Relaxed structures: P63/mmc Nb4AlC3(0001) on P-4m2 AlInAs2(112) [zincblende (110)]

17 cells of Nb4AlC3(0001) on 3 of AlInAs2(112), with [5-4-10] along [11-1]; the film is strained by +2.2% and −1.3% in the plane and −0.2% along its normal. The learned potential PET-MAD placed the film on the substrate, for up to three pairs of terminations. DFT then relaxed up to 6 Å on each side of the interface, with the rest of the substrate held and the rest of the film rigid, and the same atoms of each slab alone.

The interface (50 Al, 66 As, 51 C, 33 In and 68 Nb atoms), relaxed in r2SCAN+rVV10:
268
Lattice="0 8.3105 0 -17.5637 0 0 0 0 48" pbc="T T F"
As -13.254 1.824 7.398
As -7.4 1.824 7.398
As -1.545 1.824 7.398
As -13.458 6.201 7.572
As -7.604 6.201 7.572
As -1.749 6.201 7.572
In -12.13 4.046 8.16
In -6.275 4.046 8.16
In -0.42 4.046 8.16
Al -12.143 8.14 8.204
Al -6.288 8.14 8.204
Al -0.433 8.14 8.204
In -14.617 1.926 9.675
In -8.762 1.926 9.675
In -2.907 1.926 9.675
Al -14.636 6.101 9.729
Al -8.781 6.101 9.729
Al -2.927 6.101 9.729
As -16.104 8.08 9.722
As -10.25 8.08 9.722
As -4.395 8.08 9.722
As -16.082 4.103 9.916
As -10.227 4.103 9.916
As -4.373 4.103 9.916
As -13.189 6.022 11.763
As -7.334 6.022 11.763
As -1.48 6.022 11.763
As -13.213 2.053 11.931
As -7.359 2.053 11.931
As -1.504 2.053 11.931
Al -11.722 4.028 11.893
Al -5.867 4.028 11.893
Al -0.013 4.028 11.893
In -11.734 8.201 11.899
In -5.879 8.201 11.899
In -0.025 8.201 11.899
Al -14.636 1.97 13.947
Al -8.782 1.97 13.947
Al -2.927 1.97 13.947
As -16.1 3.958 13.858
As -10.245 3.958 13.858
As -4.391 3.958 13.858
In -14.636 6.125 13.947
In -8.782 6.125 13.947
In -2.927 6.125 13.947
As -16.1 8.292 14.036
As -10.245 8.292 14.036
As -4.391 8.292 14.036
As -13.173 1.895 15.935
As -7.318 1.895 15.935
As -1.464 1.895 15.935
In -11.709 4.063 16.024
In -5.855 4.063 16.024
In 0 4.063 16.024
Al -11.709 8.218 16.024
Al -5.855 8.218 16.024
Al 0 8.218 16.024
As -13.173 6.23 16.113
As -7.318 6.23 16.113
As -1.464 6.23 16.113
As -16.1 8.144 18.013
As -10.245 8.144 18.013
As -4.391 8.144 18.013
In -14.636 2.001 18.102
In -8.782 2.001 18.102
In -2.927 2.001 18.102
Al -14.636 6.156 18.102
Al -8.782 6.156 18.102
Al -2.927 6.156 18.102
As -16.1 4.168 18.191
As -10.245 4.168 18.191
As -4.391 4.168 18.191
As -13.173 6.081 20.09
As -7.318 6.081 20.09
As -1.464 6.081 20.09
Al -11.709 4.093 20.179
Al -5.855 4.093 20.179
Al 0 4.093 20.179
In -11.709 8.249 20.179
In -5.855 8.249 20.179
In 0 8.249 20.179
As -13.173 2.106 20.268
As -7.318 2.106 20.268
As -1.464 2.106 20.268
As -16.1 4.019 22.168
As -10.245 4.019 22.168
As -4.391 4.019 22.168
As -16.1 0.043 22.346
As -10.245 0.043 22.346
As -4.391 0.043 22.346
Al -14.636 2.031 22.257
Al -8.782 2.031 22.257
Al -2.927 2.031 22.257
In -14.636 6.187 22.257
In -8.782 6.187 22.257
In -2.927 6.187 22.257
As -13.155 1.917 24.231
As -7.317 1.963 24.236
Al -0.074 0.008 24.293
As -1.573 1.955 24.311
In -0.02 4.045 24.323
In -11.778 4.113 24.279
Al -11.748 8.232 24.276
Al -5.872 8.301 24.289
In -5.786 4.087 24.359
As -7.226 6.266 24.377
As -13.225 6.281 24.499
As -1.455 6.251 24.503
As -16.097 0.048 26.185
As -10.225 8.081 26.177
As -10.175 4.159 26.328
Al -8.747 6.126 26.271
As -4.417 8.228 26.252
In -8.768 1.944 26.417
As -15.965 4.089 26.371
Al -14.852 6.261 26.416
Al -2.943 6.274 26.529
In -14.295 2.025 26.599
In -2.975 2.119 26.58
As -4.498 4.276 26.628
In -11.126 7.67 28.543
In -16.952 0.333 28.584
Al -16.86 4.014 28.625
Al -6.034 4.002 28.608
Al -10.871 4.586 28.611
In -5.372 7.885 28.611
As -1.526 2.801 28.739
As -8.074 5.887 28.684
As -7.569 1.835 28.763
As -12.6 2.054 28.795
As -2.066 6.676 28.831
As -14.61 6.344 28.865
Nb -17.21 2.271 30.828
Nb -7.908 3.746 30.776
Nb -1.649 4.704 30.783
Nb -13.042 5.722 30.848
Nb -9.92 6.177 30.781
Nb -12.03 0.392 30.929
Nb -8.911 0.846 30.867
Nb -5.849 1.347 30.861
Nb -2.692 1.82 30.867
Nb -14.079 2.746 30.872
Nb -11.046 3.241 30.881
Nb -4.77 4.263 30.947
Nb -16.095 5.237 30.883
Nb -6.86 6.652 30.865
Nb -3.73 7.168 30.887
Nb -0.711 7.618 30.91
Nb -15.112 8.095 30.875
C -7.208 0.169 31.986
C -4.119 0.654 32.01
C -1.036 1.132 32.022
C -15.478 1.621 31.996
C -9.28 2.615 31.995
C -6.182 3.133 32.03
C -3.029 3.559 32.011
C -17.531 4.07 32.022
C -14.409 4.563 32.008
C -11.312 5.043 32.029
C -8.244 5.544 32.039
C -5.15 6.037 32.039
C -16.506 7.011 32.027
C -13.387 7.481 32.026
C -10.303 7.971 32.026
C -12.434 2.14 32.089
C -2.042 6.484 32.069
Nb -2.413 0 33.337
Nb -16.87 0.492 33.3
Nb -13.774 0.956 33.338
Nb -10.665 1.467 33.318
Nb -7.556 1.956 33.322
Nb -4.448 2.42 33.314
Nb -1.349 2.915 33.329
Nb -15.815 3.423 33.304
Nb -12.737 3.909 33.328
Nb -9.613 4.388 33.297
Nb -6.533 4.885 33.317
Nb -3.413 5.355 33.329
Nb -0.312 5.855 33.314
Nb -14.781 6.348 33.34
Nb -11.684 6.833 33.306
Nb -8.593 7.35 33.314
Nb -5.508 7.816 33.306
C -12.043 0.318 34.662
C -8.943 0.807 34.655
C -5.851 1.302 34.663
C -2.745 1.785 34.661
C -17.209 2.276 34.662
C -14.112 2.759 34.662
C -11.009 3.255 34.661
C -7.913 3.737 34.661
C -4.816 4.228 34.666
C -1.709 4.713 34.661
C -16.174 5.203 34.663
C -13.075 5.701 34.666
C -9.974 6.182 34.651
C -6.885 6.677 34.664
C -3.784 7.157 34.66
C -0.683 7.647 34.666
C -15.153 8.135 34.666
Nb -7.233 0.151 35.986
Nb -4.134 0.64 35.986
Nb -1.034 1.129 35.986
Nb -15.499 1.618 35.986
Nb -12.399 2.107 35.986
Nb -9.3 2.596 35.986
Nb -6.2 3.085 35.986
Nb -3.101 3.574 35.986
Nb -0.001 4.062 35.986
Nb -14.466 4.551 35.986
Nb -11.366 5.04 35.986
Nb -8.267 5.529 35.986
Nb -5.167 6.018 35.986
Nb -2.068 6.507 35.986
Nb -16.532 6.995 35.986
Nb -13.432 7.484 35.986
Nb -10.333 7.973 35.986
C -16.884 0.475 37.284
C -13.784 0.964 37.284
C -10.685 1.453 37.284
C -7.585 1.942 37.284
C -4.486 2.43 37.284
C -1.386 2.919 37.284
C -15.85 3.408 37.284
C -12.751 3.897 37.284
C -9.651 4.386 37.284
C -6.552 4.875 37.284
C -3.453 5.363 37.284
C -0.353 5.852 37.284
C -14.817 6.341 37.284
C -11.718 6.83 37.284
C -8.618 7.319 37.284
C -5.519 7.808 37.284
C -2.419 8.297 37.284
Nb -12.07 0.308 38.455
Nb -8.97 0.797 38.455
Nb -5.871 1.286 38.455
Nb -2.772 1.774 38.455
Nb -17.236 2.263 38.455
Nb -14.136 2.752 38.455
Nb -11.037 3.241 38.455
Nb -7.937 3.73 38.455
Nb -4.838 4.219 38.455
Nb -1.738 4.707 38.455
Nb -16.203 5.196 38.455
Nb -13.103 5.685 38.455
Nb -10.004 6.174 38.455
Nb -6.904 6.663 38.455
Nb -3.805 7.152 38.455
Nb -0.705 7.641 38.455
Nb -15.169 8.129 38.455
Al -7.271 0.142 40.657
Al -4.172 0.631 40.657
Al -1.072 1.12 40.657
Al -15.536 1.609 40.657
Al -12.437 2.098 40.657
Al -9.338 2.587 40.657
Al -6.238 3.075 40.657
Al -3.139 3.564 40.657
Al -0.039 4.053 40.657
Al -14.503 4.542 40.657
Al -11.404 5.031 40.657
Al -8.304 5.52 40.657
Al -5.205 6.008 40.657
Al -2.105 6.497 40.657
Al -16.57 6.986 40.657
Al -13.47 7.475 40.657
Al -10.371 7.964 40.657

The strained slab of P63/mmc Nb4AlC3(0001) alone (17 Al, 51 C and 68 Nb atoms), relaxed in r2SCAN+rVV10:
136
Lattice="0 8.3105 0 -17.5637 0 0 0 0 23.04" pbc="T T F"
Nb -12.014 0.313 6.638
Nb -8.914 0.801 6.638
Nb -5.815 1.29 6.638
Nb -2.715 1.779 6.638
Nb -17.179 2.268 6.638
Nb -14.08 2.757 6.638
Nb -10.98 3.246 6.638
Nb -7.881 3.735 6.638
Nb -4.781 4.223 6.638
Nb -1.682 4.712 6.638
Nb -16.146 5.201 6.638
Nb -13.047 5.69 6.638
Nb -9.947 6.179 6.638
Nb -6.848 6.668 6.638
Nb -3.748 7.157 6.638
Nb -0.649 7.645 6.638
Nb -15.113 8.134 6.638
C -7.197 0.143 7.759
C -4.097 0.632 7.759
C -0.998 1.121 7.759
C -15.462 1.61 7.759
C -12.362 2.099 7.759
C -9.263 2.588 7.759
C -6.163 3.077 7.759
C -3.064 3.566 7.759
C -17.528 4.054 7.759
C -14.429 4.543 7.759
C -11.329 5.032 7.759
C -8.23 5.521 7.759
C -5.13 6.01 7.759
C -2.031 6.499 7.759
C -16.495 6.988 7.759
C -13.396 7.476 7.759
C -10.296 7.965 7.759
Nb -16.843 0.461 9.081
Nb -13.744 0.95 9.081
Nb -10.644 1.439 9.081
Nb -7.545 1.928 9.081
Nb -4.446 2.417 9.081
Nb -1.346 2.905 9.081
Nb -15.81 3.394 9.081
Nb -12.711 3.883 9.081
Nb -9.611 4.372 9.081
Nb -6.512 4.861 9.081
Nb -3.412 5.35 9.081
Nb -0.313 5.838 9.081
Nb -14.777 6.327 9.081
Nb -11.678 6.816 9.081
Nb -8.578 7.305 9.081
Nb -5.479 7.794 9.081
Nb -2.379 8.283 9.081
C -12.035 0.298 10.421
C -8.936 0.787 10.421
C -5.836 1.276 10.421
C -2.737 1.765 10.421
C -17.201 2.254 10.421
C -14.101 2.743 10.421
C -11.002 3.232 10.421
C -7.902 3.72 10.421
C -4.803 4.209 10.421
C -1.704 4.698 10.421
C -16.168 5.187 10.421
C -13.068 5.676 10.421
C -9.969 6.165 10.421
C -6.869 6.653 10.421
C -3.77 7.142 10.421
C -0.67 7.631 10.421
C -15.135 8.12 10.421
Nb -7.223 0.13 11.739
Nb -4.124 0.619 11.739
Nb -1.024 1.108 11.739
Nb -15.489 1.597 11.739
Nb -12.389 2.086 11.739
Nb -9.29 2.575 11.739
Nb -6.19 3.063 11.739
Nb -3.091 3.552 11.739
Nb -17.555 4.041 11.739
Nb -14.455 4.53 11.739
Nb -11.356 5.019 11.739
Nb -8.256 5.508 11.739
Nb -5.157 5.997 11.739
Nb -2.057 6.486 11.739
Nb -16.522 6.974 11.739
Nb -13.422 7.463 11.739
Nb -10.323 7.952 11.739
C -16.873 0.454 13.037
C -13.774 0.943 13.037
C -10.674 1.431 13.037
C -7.575 1.92 13.037
C -4.475 2.409 13.037
C -1.376 2.898 13.037
C -15.84 3.387 13.037
C -12.741 3.876 13.037
C -9.641 4.365 13.037
C -6.542 4.854 13.037
C -3.442 5.342 13.037
C -0.343 5.831 13.037
C -14.807 6.32 13.037
C -11.707 6.809 13.037
C -8.608 7.298 13.037
C -5.508 7.787 13.037
C -2.409 8.275 13.037
Nb -12.06 0.287 14.208
Nb -8.96 0.776 14.208
Nb -5.861 1.264 14.208
Nb -2.761 1.753 14.208
Nb -17.225 2.242 14.208
Nb -14.126 2.731 14.208
Nb -11.027 3.22 14.208
Nb -7.927 3.709 14.208
Nb -4.827 4.197 14.208
Nb -1.728 4.686 14.208
Nb -16.192 5.175 14.208
Nb -13.093 5.664 14.208
Nb -9.993 6.153 14.208
Nb -6.894 6.642 14.208
Nb -3.794 7.131 14.208
Nb -0.695 7.62 14.208
Nb -15.159 8.108 14.208
Al -7.261 0.121 16.41
Al -4.161 0.61 16.41
Al -1.062 1.099 16.41
Al -15.526 1.588 16.41
Al -12.427 2.076 16.41
Al -9.327 2.565 16.41
Al -6.228 3.054 16.41
Al -3.128 3.543 16.41
Al -0.029 4.032 16.41
Al -14.493 4.521 16.41
Al -11.393 5.01 16.41
Al -8.294 5.498 16.41
Al -5.194 5.987 16.41
Al -2.095 6.476 16.41
Al -16.559 6.965 16.41
Al -13.46 7.454 16.41
Al -10.36 7.943 16.41

The interface (50 Al, 66 As, 51 C, 33 In and 68 Nb atoms), relaxed in r2SCAN+rVV10:
268
Lattice="0 8.3105 0 -17.5637 0 0 0 0 48" pbc="T T F"
As -13.254 1.824 7.443
As -7.4 1.824 7.443
As -1.545 1.824 7.443
As -13.458 6.201 7.617
As -7.604 6.201 7.617
As -1.749 6.201 7.617
In -12.13 4.046 8.205
In -6.275 4.046 8.205
In -0.42 4.046 8.205
Al -12.143 8.14 8.249
Al -6.288 8.14 8.249
Al -0.433 8.14 8.249
In -14.617 1.926 9.721
In -8.762 1.926 9.721
In -2.907 1.926 9.721
Al -14.636 6.101 9.774
Al -8.781 6.101 9.774
Al -2.927 6.101 9.774
As -16.104 8.08 9.767
As -10.25 8.08 9.767
As -4.395 8.08 9.767
As -16.082 4.103 9.961
As -10.227 4.103 9.961
As -4.373 4.103 9.961
As -13.189 6.022 11.808
As -7.334 6.022 11.808
As -1.48 6.022 11.808
Al -11.722 4.028 11.938
Al -5.867 4.028 11.938
Al -0.013 4.028 11.938
In -11.734 8.201 11.944
In -5.879 8.201 11.944
In -0.025 8.201 11.944
As -13.213 2.053 11.977
As -7.359 2.053 11.977
As -1.504 2.053 11.977
As -16.1 3.958 13.903
As -10.245 3.958 13.903
As -4.391 3.958 13.903
Al -14.636 1.97 13.992
Al -8.782 1.97 13.992
Al -2.927 1.97 13.992
In -14.636 6.125 13.992
In -8.782 6.125 13.992
In -2.927 6.125 13.992
As -16.1 8.292 14.081
As -10.245 8.292 14.081
As -4.391 8.292 14.081
As -13.173 1.895 15.98
As -7.318 1.895 15.98
As -1.464 1.895 15.98
In -11.709 4.063 16.069
In -5.855 4.063 16.069
In 0 4.063 16.069
Al -11.709 8.218 16.069
Al -5.855 8.218 16.069
Al 0 8.218 16.069
As -13.173 6.23 16.158
As -7.318 6.23 16.158
As -1.464 6.23 16.158
In -14.636 2.001 18.147
In -8.782 2.001 18.147
In -2.927 2.001 18.147
Al -14.636 6.156 18.147
Al -8.782 6.156 18.147
Al -2.927 6.156 18.147
As -16.1 8.144 18.058
As -10.245 8.144 18.058
As -4.391 8.144 18.058
As -16.1 4.168 18.236
As -10.245 4.168 18.236
As -4.391 4.168 18.236
As -13.173 6.081 20.135
As -7.318 6.081 20.135
As -1.464 6.081 20.135
Al -11.709 4.093 20.224
Al -5.855 4.093 20.224
Al 0 4.093 20.224
In -11.709 8.249 20.224
In -5.855 8.249 20.224
In 0 8.249 20.224
As -13.173 2.106 20.314
As -7.318 2.106 20.314
As -1.464 2.106 20.314
As -16.1 4.019 22.213
As -10.245 4.019 22.213
As -4.391 4.019 22.213
Al -14.636 2.031 22.302
Al -8.782 2.031 22.302
Al -2.927 2.031 22.302
In -14.636 6.187 22.302
In -8.782 6.187 22.302
In -2.927 6.187 22.302
As -16.1 0.043 22.391
As -10.245 0.043 22.391
As -4.391 0.043 22.391
As -7.354 1.928 24.319
As -1.5 1.939 24.333
As -13.143 1.968 24.268
Al -5.914 8.246 24.342
Al -11.733 8.263 24.338
Al -0.029 8.284 24.338
In -11.651 4.112 24.398
In -5.852 4.071 24.391
In -0.002 4.083 24.369
As -1.429 6.267 24.444
As -7.334 6.235 24.485
As -13.152 6.26 24.485
Al -2.985 6.212 26.347
As -10.264 8.146 26.283
As -4.495 8.128 26.326
As -16.04 8.273 26.254
In -14.605 2.139 26.406
In -2.945 1.889 26.548
As -4.323 4.144 26.511
As -16.078 4.276 26.521
Al -8.802 6.17 26.483
Al -14.624 6.26 26.466
In -8.694 1.944 26.589
As -10.19 4.131 26.559
Al -0.05 4.297 28.446
As -1.606 6.231 28.369
Al -11.656 4.229 28.536
As -7.403 6.174 28.512
In -17.129 7.852 28.531
Al -5.622 4.457 28.574
In -11.438 8.253 28.577
As -13.214 2.119 28.693
As -1.538 2.318 28.746
As -13.378 6.055 28.655
In -5.011 7.593 28.848
As -7.462 2.123 28.96
Al -6.978 0.428 30.847
Al -3.859 0.729 30.849
Al -2.686 3.448 30.817
Al -4.641 5.658 30.784
Al -1.763 6.542 30.837
Al -0.669 1.297 30.9
Al -14.815 1.878 30.861
Al -11.916 2.366 30.915
Al -8.88 2.78 30.882
Al -5.729 3.146 30.87
Al -17.04 4.255 30.907
Al -14.089 4.824 30.881
Al -10.885 5.028 30.902
Al -7.924 5.73 30.876
Al -16.183 7.172 30.923
Al -13.047 7.466 30.937
Al -10.062 8.098 30.893
Nb -2.071 0.075 33.015
Nb -3.084 5.431 33.037
Nb -8.271 7.447 33.046
Nb -16.502 0.613 33.07
Nb -13.387 1.057 33.063
Nb -10.309 1.582 33.062
Nb -7.208 2.065 33.108
Nb -4.108 2.52 33.072
Nb -0.998 3.032 33.073
Nb -15.455 3.528 33.071
Nb -12.399 4.023 33.083
Nb -9.279 4.498 33.074
Nb -6.189 4.985 33.07
Nb -17.549 5.974 33.075
Nb -14.472 6.464 33.086
Nb -11.355 6.915 33.078
Nb -5.17 7.902 33.078
C -3.44 7.246 34.234
C -0.336 7.771 34.243
C -11.685 0.416 34.264
C -8.602 0.916 34.267
C -5.49 1.373 34.258
C -2.394 1.869 34.252
C -16.854 2.39 34.263
C -13.758 2.854 34.272
C -10.67 3.362 34.276
C -7.568 3.847 34.269
C -4.465 4.314 34.268
C -1.373 4.819 34.256
C -15.839 5.309 34.277
C -12.745 5.802 34.28
C -9.63 6.285 34.267
C -6.561 6.771 34.25
C -14.801 8.255 34.266
Nb -0.688 1.225 35.544
Nb -7.915 5.635 35.545
Nb -4.818 6.11 35.544
Nb -1.727 6.613 35.535
Nb -6.882 0.246 35.553
Nb -3.784 0.734 35.551
Nb -15.149 1.722 35.553
Nb -12.046 2.208 35.557
Nb -8.952 2.702 35.56
Nb -5.848 3.177 35.558
Nb -2.752 3.678 35.557
Nb -17.214 4.161 35.553
Nb -14.122 4.659 35.562
Nb -11.015 5.144 35.566
Nb -16.189 7.103 35.56
Nb -13.085 7.591 35.557
Nb -9.978 8.078 35.55
C -2.072 0.085 36.889
C -16.536 0.574 36.889
C -13.436 1.063 36.889
C -10.337 1.552 36.889
C -7.237 2.041 36.889
C -4.138 2.53 36.889
C -1.038 3.018 36.889
C -15.503 3.507 36.889
C -12.403 3.996 36.889
C -9.304 4.485 36.889
C -6.204 4.974 36.889
C -3.105 5.463 36.889
C -0.005 5.952 36.889
C -14.47 6.44 36.889
C -11.37 6.929 36.889
C -8.271 7.418 36.889
C -5.171 7.907 36.889
Nb -11.728 0.409 38.181
Nb -8.628 0.897 38.181
Nb -5.529 1.386 38.181
Nb -2.429 1.875 38.181
Nb -16.894 2.364 38.181
Nb -13.794 2.853 38.181
Nb -10.695 3.342 38.181
Nb -7.595 3.83 38.181
Nb -4.496 4.319 38.181
Nb -1.396 4.808 38.181
Nb -15.861 5.297 38.181
Nb -12.761 5.786 38.181
Nb -9.662 6.275 38.181
Nb -6.562 6.764 38.181
Nb -3.463 7.253 38.181
Nb -0.363 7.741 38.181
Nb -14.827 8.23 38.181
C -6.912 0.241 39.55
C -3.813 0.73 39.55
C -0.713 1.219 39.55
C -15.178 1.708 39.55
C -12.078 2.196 39.55
C -8.979 2.685 39.55
C -5.879 3.174 39.55
C -2.78 3.663 39.55
C -17.244 4.152 39.55
C -14.145 4.641 39.55
C -11.045 5.13 39.55
C -7.946 5.618 39.55
C -4.846 6.107 39.55
C -1.747 6.596 39.55
C -16.211 7.085 39.55
C -13.111 7.574 39.55
C -10.012 8.063 39.55
Nb -2.1 0.074 40.656
Nb -16.564 0.563 40.656
Nb -13.464 1.052 40.656
Nb -10.365 1.541 40.656
Nb -7.266 2.03 40.656
Nb -4.166 2.518 40.656
Nb -1.067 3.007 40.656
Nb -15.531 3.496 40.656
Nb -12.431 3.985 40.656
Nb -9.332 4.474 40.656
Nb -6.232 4.963 40.656
Nb -3.133 5.452 40.656
Nb -0.033 5.94 40.656
Nb -14.498 6.429 40.656
Nb -11.398 6.918 40.656
Nb -8.299 7.407 40.656
Nb -5.199 7.896 40.656

The strained slab of P63/mmc Nb4AlC3(0001) alone (17 Al, 51 C and 68 Nb atoms), relaxed in r2SCAN+rVV10:
136
Lattice="0 8.3105 0 -17.5637 0 0 0 0 23.04" pbc="T T F"
Al -6.845 0.227 6.602
Al -3.744 0.716 6.602
Al -0.645 1.206 6.602
Al -15.11 1.693 6.602
Al -12.01 2.184 6.602
Al -8.91 2.671 6.602
Al -5.812 3.161 6.602
Al -2.712 3.649 6.602
Al -17.177 4.138 6.602
Al -14.076 4.627 6.602
Al -10.977 5.116 6.602
Al -7.877 5.604 6.602
Al -4.778 6.094 6.602
Al -1.679 6.582 6.602
Al -16.142 7.071 6.602
Al -13.045 7.56 6.602
Al -9.943 8.049 6.602
Nb -2.039 0.064 8.824
Nb -16.503 0.552 8.825
Nb -13.403 1.041 8.824
Nb -10.304 1.53 8.824
Nb -7.205 2.019 8.825
Nb -4.105 2.508 8.824
Nb -1.006 2.997 8.825
Nb -15.47 3.486 8.824
Nb -12.37 3.974 8.825
Nb -9.271 4.463 8.824
Nb -6.171 4.952 8.825
Nb -3.072 5.441 8.825
Nb -17.536 5.93 8.824
Nb -14.437 6.419 8.825
Nb -11.337 6.907 8.824
Nb -8.238 7.396 8.825
Nb -5.138 7.885 8.825
C -11.689 0.385 10.02
C -8.589 0.874 10.02
C -5.49 1.362 10.02
C -2.39 1.851 10.02
C -16.855 2.34 10.02
C -13.755 2.829 10.02
C -10.656 3.318 10.02
C -7.556 3.807 10.02
C -4.457 4.296 10.02
C -1.357 4.784 10.02
C -15.822 5.273 10.02
C -12.722 5.762 10.02
C -9.623 6.251 10.02
C -6.523 6.74 10.02
C -3.424 7.229 10.02
C -0.324 7.717 10.02
C -14.788 8.206 10.02
Nb -6.877 0.218 11.312
Nb -3.778 0.707 11.312
Nb -0.678 1.196 11.312
Nb -15.142 1.685 11.312
Nb -12.043 2.173 11.312
Nb -8.944 2.663 11.312
Nb -5.844 3.151 11.312
Nb -2.745 3.64 11.312
Nb -17.209 4.129 11.312
Nb -14.109 4.618 11.312
Nb -11.009 5.107 11.312
Nb -7.91 5.596 11.312
Nb -4.811 6.085 11.312
Nb -1.711 6.573 11.312
Nb -16.176 7.062 11.312
Nb -13.076 7.551 11.312
Nb -9.977 8.04 11.312
C -2.063 0.05 12.645
C -16.527 0.539 12.645
C -13.428 1.028 12.645
C -10.328 1.517 12.645
C -7.229 2.006 12.645
C -4.129 2.494 12.645
C -1.03 2.983 12.645
C -15.494 3.472 12.645
C -12.394 3.961 12.645
C -9.295 4.45 12.645
C -6.195 4.939 12.645
C -3.096 5.428 12.645
C -17.56 5.917 12.645
C -14.461 6.405 12.645
C -11.361 6.894 12.645
C -8.262 7.383 12.645
C -5.162 7.872 12.645
Nb -11.719 0.373 13.937
Nb -8.62 0.862 13.937
Nb -5.52 1.351 13.937
Nb -2.421 1.84 13.937
Nb -16.885 2.329 13.937
Nb -13.785 2.818 13.937
Nb -10.686 3.307 13.937
Nb -7.586 3.796 13.937
Nb -4.487 4.284 13.937
Nb -1.387 4.773 13.937
Nb -15.852 5.262 13.937
Nb -12.752 5.751 13.937
Nb -9.653 6.24 13.937
Nb -6.553 6.729 13.937
Nb -3.454 7.218 13.937
Nb -0.354 7.706 13.937
Nb -14.819 8.195 13.937
C -6.904 0.206 15.306
C -3.804 0.695 15.306
C -0.705 1.184 15.306
C -15.169 1.673 15.306
C -12.069 2.161 15.306
C -8.97 2.65 15.306
C -5.87 3.139 15.306
C -2.771 3.628 15.306
C -17.235 4.117 15.306
C -14.136 4.606 15.306
C -11.036 5.095 15.306
C -7.937 5.583 15.306
C -4.837 6.072 15.306
C -1.738 6.561 15.306
C -16.202 7.05 15.306
C -13.102 7.539 15.306
C -10.003 8.028 15.306
Nb -2.091 0.039 16.412
Nb -16.555 0.528 16.412
Nb -13.456 1.017 16.412
Nb -10.356 1.506 16.412
Nb -7.257 1.994 16.412
Nb -4.157 2.483 16.412
Nb -1.058 2.972 16.412
Nb -15.522 3.461 16.412
Nb -12.422 3.95 16.412
Nb -9.323 4.439 16.412
Nb -6.224 4.928 16.412
Nb -3.124 5.417 16.412
Nb -0.025 5.905 16.412
Nb -14.489 6.394 16.412
Nb -11.389 6.883 16.412
Nb -8.29 7.372 16.412
Nb -5.19 7.861 16.412
